Relaxed structures from a DFT study of these cases, among others:
- the reaction InI2* + F* + HI(g) → InI3* + HF(g) at a top In atom (originally bonded to 6 F) on InF3(01-12)
- the reaction InI3* → In vacancy + InI3(g) at a top In atom (originally bonded to 6 F) on InF3(01-12)
- the reaction In* + 3 F* → In vacancy + InF3(g) at a top In atom (originally bonded to 6 F) on InF3(01-12)
- the reaction In* + 3 F* + 3 HI(g) → In vacancy + InI3(g) + 3 HF(g) at a top In atom (originally bonded to 6 F) on InF3(01-12)
- the vacancy left by removing a top In atom (originally bonded to 6 F) and 3 F on InF3(01-12)
- the etch reaction InF3(s) + 3 HI(g) → InI3(g) + 3 HF(g) of bulk InF3 (R-3c)
- gaseous InI3
- the reaction InI2* + F* + SiI4(g) → InI3* + SiFI3(g) at a top In atom (originally bonded to 6 F) on InF3(01-12)

They can include metastable forms and reference structures, such as a clean host or a free molecule. Learned potentials proposed many of the starting structures, and made any amorphous part.

A slab (69 F, 3 I and 24 In atoms), relaxed in r2SCAN+rVV10 with the first 24 atoms held:
96
Lattice="11.4597 0 0 5.7299 10.2496 0 0 0 30" pbc="T T F"
F 4.925 1.24 6.003
F 10.655 1.24 6.003
F 7.801 6.435 6
F 13.531 6.436 6
F 10.554 8.828 6.565
F 16.284 8.828 6.565
F 7.689 9.105 6.56
F 13.419 9.105 6.56
F 5.389 3.709 6.727
F 11.118 3.709 6.727
F 2.524 3.971 6.723
F 8.254 3.971 6.723
In 0.406 0.037 7.272
In 6.136 0.037 7.272
F 1.966 1.437 7.312
F 7.696 1.437 7.312
In 3.796 2.465 7.317
In 9.526 2.465 7.317
In 6.662 5.218 7.319
In 12.392 5.218 7.319
F 4.825 6.239 7.313
F 10.555 6.239 7.314
In 9 7.645 7.278
In 14.73 7.645 7.277
F 13.252 6.752 8.447
F 4.682 0.94 8.464
F 10.565 1.067 8.521
F 7.547 6.729 8.453
F 15.368 8.355 9.142
F 6.773 9.469 9.073
F 12.484 9.576 9.117
F 3.709 3.254 9.238
F 9.435 3.357 9.177
F 6.608 4.345 9.198
F 12.365 4.315 9.185
F 9.557 8.394 9.155
F 8.718 0.907 10.491
F 14.497 5.93 10.57
F 8.741 6.021 10.648
F 11.553 6.812 10.564
F 5.867 6.868 10.569
F 2.932 0.893 10.743
F 5.917 1.788 10.683
F 11.696 1.727 10.876
In 6.894 10.17 10.985
In 6.934 0.027 11.077
In 9.784 2.582 11.087
In 12.656 5.13 11.1
In 6.912 5.15 11.112
In 15.49 7.645 11.14
In 9.791 7.715 11.135
In 4.085 2.583 11.211
F 10.763 4.355 11.439
F 5.05 4.368 11.538
F 13.645 8.498 11.46
F 8.01 3.478 11.641
F 10.835 9.447 11.569
F 16.599 9.374 11.61
F 2.281 3.459 11.67
F 7.991 8.635 11.726
F 7.237 0.697 13.003
F 9.913 1.784 12.988
F 7.265 5.925 12.998
F 13.004 5.947 12.973
F 4.399 6.827 13.006
F 4.293 1.775 13.133
F 10.024 7.172 13.112
F 11.901 3.576 13.575
F 6.259 3.537 13.706
F 14.93 9.133 13.712
F 3.35 3.986 14.4
F 11.977 8.701 14.58
F 8.798 9.389 14.675
F 0.657 1.044 14.844
In 10.615 2.494 14.824
F 9.089 3.936 14.791
In 12.975 4.887 14.793
In 7.266 4.982 14.858
In 13.486 10.121 14.851
In 4.906 2.617 14.986
In 4.289 7.625 14.95
F 6.088 8.633 15.035
In 10.16 7.76 15.1
F 11.363 6.075 15.334
F 5.539 6.053 15.433
F 8.422 6.555 15.446
F 6.185 1.019 15.516
F 9.13 1.277 15.582
F 14.221 6.33 15.57
F 11.865 3.594 16.098
In 7.403 9.921 16.14
F 6.332 3.698 16.208
F 14.508 8.846 16.169
I 3.227 2.056 17.075
I 9.762 8.469 17.709
I 5.72 9.956 18.231

A slab (69 F, 3 I and 24 In atoms), relaxed in r2SCAN+rVV10 with the first 24 atoms held:
96
Lattice="11.4597 0 0 5.7299 10.2496 0 0 0 30" pbc="T T F"
F 4.925 1.24 6.003
F 10.655 1.24 6.003
F 7.801 6.435 6
F 13.531 6.436 6
F 10.554 8.828 6.565
F 16.284 8.828 6.565
F 7.689 9.105 6.56
F 13.419 9.105 6.56
F 5.389 3.709 6.727
F 11.118 3.709 6.727
F 2.524 3.971 6.723
F 8.254 3.971 6.723
In 0.406 0.037 7.272
In 6.136 0.037 7.272
F 1.966 1.437 7.312
F 7.696 1.437 7.312
In 3.796 2.465 7.317
In 9.526 2.465 7.317
In 6.662 5.218 7.319
In 12.392 5.218 7.319
F 4.825 6.239 7.313
F 10.555 6.239 7.314
In 9 7.645 7.278
In 14.73 7.645 7.277
F 7.53 6.745 8.45
F 4.711 0.948 8.474
F 10.477 1.036 8.486
F 13.273 6.733 8.453
F 9.445 3.445 9.127
F 9.609 8.392 9.133
F 15.335 8.367 9.144
F 12.473 9.442 9.072
F 3.762 3.279 9.228
F 6.616 4.313 9.182
F 12.363 4.331 9.195
F 6.744 9.704 9.22
F 8.682 0.929 10.36
F 5.96 1.756 10.639
F 8.778 6.02 10.594
F 14.484 5.956 10.611
F 5.89 6.807 10.552
F 11.604 6.845 10.601
F 11.725 1.843 10.673
F 2.995 0.884 10.772
In 9.821 2.568 10.967
In 12.688 10.226 10.959
In 6.97 5.119 11.072
In 12.641 5.11 11.12
In 15.543 7.638 11.105
In 9.792 7.728 11.108
In 4.137 2.557 11.183
In 1.165 0.071 11.281
F 10.738 4.366 11.444
F 8.062 3.438 11.585
F 5.14 4.311 11.61
F 10.906 9.406 11.606
F 16.551 9.368 11.621
F 2.378 3.507 11.653
F 8.013 8.619 11.702
F 13.792 8.611 11.674
F 9.885 1.64 12.826
F 7.245 0.702 12.881
F 7.451 5.737 12.989
F 13.049 5.957 12.995
F 4.481 6.823 12.988
F 10.209 7.043 13.046
F 4.348 1.755 13.129
F 0.974 0.836 13.235
F 12.062 3.562 13.427
F 6.498 3.229 13.649
F 15.058 8.904 14.433
In 11.027 2.093 14.504
F 3.542 3.961 14.461
F 6.526 8.353 14.549
F 9.524 3.683 14.64
F 9.126 9.217 14.598
In 7.676 4.584 14.717
In 13.133 4.821 14.737
F 12.208 8.55 14.726
In 13.506 10.173 14.655
In 5.041 2.543 14.958
In 4.765 7.257 14.987
In 10.357 7.552 15.027
F 5.839 5.537 15.212
F 9.214 1.175 15.382
F 8.679 6.265 15.367
F 6.166 0.819 15.498
F 11.589 5.972 15.51
F 14.418 6.301 15.545
F 11.805 0.655 15.79
F 12.155 3.34 15.869
In 7.571 9.478 15.99
F 6.678 3.367 16.134
I 3.289 1.729 16.966
I 5.432 8.207 17.588
I 9.652 8.198 17.683

A slab (69 F, 3 I and 24 In atoms), relaxed in r2SCAN+rVV10 with the first 24 atoms held:
96
Lattice="11.4597 0 0 5.7299 10.2496 0 0 0 30" pbc="T T F"
F 4.925 1.24 6.003
F 10.655 1.24 6.003
F 7.801 6.435 6
F 13.531 6.436 6
F 10.554 8.828 6.565
F 16.284 8.828 6.565
F 7.689 9.105 6.56
F 13.419 9.105 6.56
F 5.389 3.709 6.727
F 11.118 3.709 6.727
F 2.524 3.971 6.723
F 8.254 3.971 6.723
In 0.406 0.037 7.272
In 6.136 0.037 7.272
F 1.966 1.437 7.312
F 7.696 1.437 7.312
In 3.796 2.465 7.317
In 9.526 2.465 7.317
In 6.662 5.218 7.319
In 12.392 5.218 7.319
F 4.825 6.239 7.313
F 10.555 6.239 7.314
In 9 7.645 7.278
In 14.73 7.645 7.277
F 4.691 0.95 8.461
F 10.434 0.996 8.49
F 13.332 6.674 8.484
F 7.51 6.76 8.453
F 15.433 8.304 9.134
F 9.589 8.373 9.134
F 6.803 9.604 9.135
F 12.492 9.551 9.098
F 3.708 3.303 9.208
F 9.507 3.438 9.152
F 6.748 4.327 9.204
F 12.328 4.299 9.175
F 11.543 6.744 10.416
F 8.652 1.005 10.519
F 11.857 1.769 10.518
F 5.935 1.796 10.609
F 8.844 5.909 10.572
F 3.099 0.836 10.713
F 14.628 5.956 10.656
F 5.963 6.832 10.816
In 9.992 2.535 10.935
In 12.741 5.187 11.022
In 6.918 0.014 11.053
In 7.041 5.073 11.143
In 9.81 7.645 11.092
In 7.005 10.236 11.136
In 4.101 2.584 11.157
In 15.577 7.714 11.167
F 5.167 4.32 11.4
F 13.672 8.514 11.376
F 16.581 9.495 11.5
F 2.306 3.498 11.605
F 10.863 9.331 11.554
F 11.05 4.168 11.696
F 8.034 8.528 11.672
F 8.371 3.537 11.817
F 10.165 1.64 12.784
F 6.606 0.762 12.945
F 12.997 6.099 12.888
F 10.292 6.809 12.959
F 1.282 0.814 13.064
F 7.543 5.651 13.083
F 4.057 2.103 13.202
F 4.224 7.45 13.22
F 6.488 3.271 13.384
F 4.054 4.82 13.662
F 14.394 9.674 13.684
F 12.837 3.537 14.122
In 11.51 1.966 14.317
In 8.149 4.095 14.377
F 10.181 3.601 14.534
F 8.899 8.587 14.544
F 6.225 8.659 14.506
In 13.764 5.321 14.64
In 4.913 3.236 14.741
F 11.789 8.77 14.71
In 7.162 0.306 14.866
In 10.431 7.216 14.978
In 15.633 8.671 15.002
F 8.148 2.121 15.145
F 10.534 0.468 15.329
F 8.938 5.773 15.354
F 11.937 5.88 15.492
F 5.515 1.41 15.576
F 14.477 6.995 15.554
F 6.464 4.297 15.688
F 3.416 4.053 15.974
In 7.568 8.917 16.099
F 14.043 9.566 16.247
I 1.933 1.387 16.519
I 5.473 7.831 17.535
I 9.842 8.071 17.649

A molecule (6 I and 2 In atoms), relaxed in r2SCAN+rVV10:
8
pbc="F F F"
In 0.275 0.979 1.619
I -2.115 0.061 0.334
I -0.025 3.523 2.304
I 1.118 -0.918 3.27
In -0.298 -0.915 -1.653
I -1.136 -0.153 -4.051
I 0.371 -3.404 -1.029
I 1.809 0.828 -0.795
